Relaxed crystal structures

PrScO3 (Pnma), relaxed in PBE:
{"group": "Pnma", "cell": {"a": 5.848, "b": 8.11, "c": 5.644}, "sites": [["Pr", "4c", 0.0539, 0.25, 0.4848], ["Sc", "4a", 0, 0, 0], ["O", "4c", 0.4619, 0.25, 0.6054], ["O", "8d", 0.2022, 0.556, 0.7017]]}

ErScO3 (Pnma), relaxed in PBE:
{"group": "Pnma", "cell": {"a": 5.703, "b": 7.973, "c": 5.406}, "sites": [["Er", "4c", 0.0624, 0.25, 0.4779], ["Sc", "4a", 0, 0, 0], ["O", "4c", 0.4389, 0.25, 0.6353], ["O", "8d", 0.1938, 0.5713, 0.6912]]}

LaErO3 (Pnma), relaxed in PBE:
{"group": "Pnma", "cell": {"a": 6.074, "b": 8.512, "c": 5.877}, "sites": [["La", "4c", 0.0479, 0.25, 0.4845], ["Er", "4a", 0, 0, 0], ["O", "4c", 0.4432, 0.25, 0.6269], ["O", "8d", 0.195, 0.5678, 0.6933]]}

LaTmO3 (Pnma), relaxed in PBE:
{"group": "Pnma", "cell": {"a": 6.05, "b": 8.469, "c": 5.857}, "sites": [["La", "4c", 0.0478, 0.25, 0.4848], ["Tm", "4a", 0, 0, 0], ["O", "4c", 0.4456, 0.25, 0.6242], ["O", "8d", 0.1957, 0.5663, 0.6941]]}

SrHfO3 (Pnma), relaxed in PBE:
{"group": "Pnma", "cell": {"a": 5.846, "b": 8.225, "c": 5.805}, "sites": [["Sr", "4c", 0.0277, 0.25, 0.494], ["Hf", "4a", 0, 0, 0], ["O", "4c", 0.4834, 0.25, 0.5711], ["O", "8d", 0.2167, 0.5374, 0.7166]]}

TmScO3 (Pnma), relaxed in PBE:
{"group": "Pnma", "cell": {"a": 5.683, "b": 7.971, "c": 5.384}, "sites": [["Tm", "4c", 0.0625, 0.25, 0.4772], ["Sc", "4a", 0, 0, 0], ["O", "4c", 0.4366, 0.25, 0.638], ["O", "8d", 0.1935, 0.5728, 0.6907]]}

LaLuO3 (Pnma), relaxed in PBE:
{"group": "Pnma", "cell": {"a": 6.043, "b": 8.446, "c": 5.847}, "sites": [["La", "4c", 0.0485, 0.25, 0.485], ["Lu", "4a", 0, 0, 0], ["O", "4c", 0.4469, 0.25, 0.6231], ["O", "8d", 0.1961, 0.5655, 0.6945]]}
